Relaxed crystal structures

BaNi2Zn9 (I41/amd), relaxed in r2SCAN:
{"group": "I4_1/amd", "origin": 2, "cell": {"a": 10.509, "c": 6.865}, "sites": [["Ba", "4a", 0, 0.75, 0.125], ["Ni", "8d", 0, 0, 0.5], ["Zn", "4b", 0, 0.25, 0.375], ["Zn", "32i", 0.1244, 0.0447, 0.1996]]}

CaNi2Ge2 (I4/mmm), relaxed in PBEsol:
{"group": "I4/mmm", "cell": {"a": 4.024, "c": 9.928}, "sites": [["Ca", "2a", 0, 0, 0], ["Ni", "4d", 0, 0.5, 0.25], ["Ge", "4e", 0, 0, 0.3692]]}

Ho6NiSe5 (C2/m), relaxed in r2SCAN:
{"group": "C2/m", "cell": {"a": 7.03, "b": 12.151, "c": 7.004, "beta": 109.65}, "sites": [["Ho", "4i", 0.2282, 0, 0.7646], ["Ho", "8j", 0.2292, 0.1532, 0.2313], ["Ni", "2a", 0, 0, 0], ["Se", "2d", 0, 0.5, 0.5], ["Se", "4g", 0, 0.3345, 0], ["Se", "4h", 0, 0.1773, 0.5]]}

YNiSi3 (Cmmm), no spin, relaxed in r2SCAN:
{"group": "Cmmm", "cell": {"a": 3.925, "b": 20.932, "c": 3.955}, "sites": [["Y", "4i", 0, 0.1687, 0], ["Ni", "4j", 0, 0.3902, 0.5], ["Si", "4i", 0, 0.4438, 0], ["Si", "4j", 0, 0.0562, 0.5], ["Si", "4j", 0, 0.2824, 0.5]]}
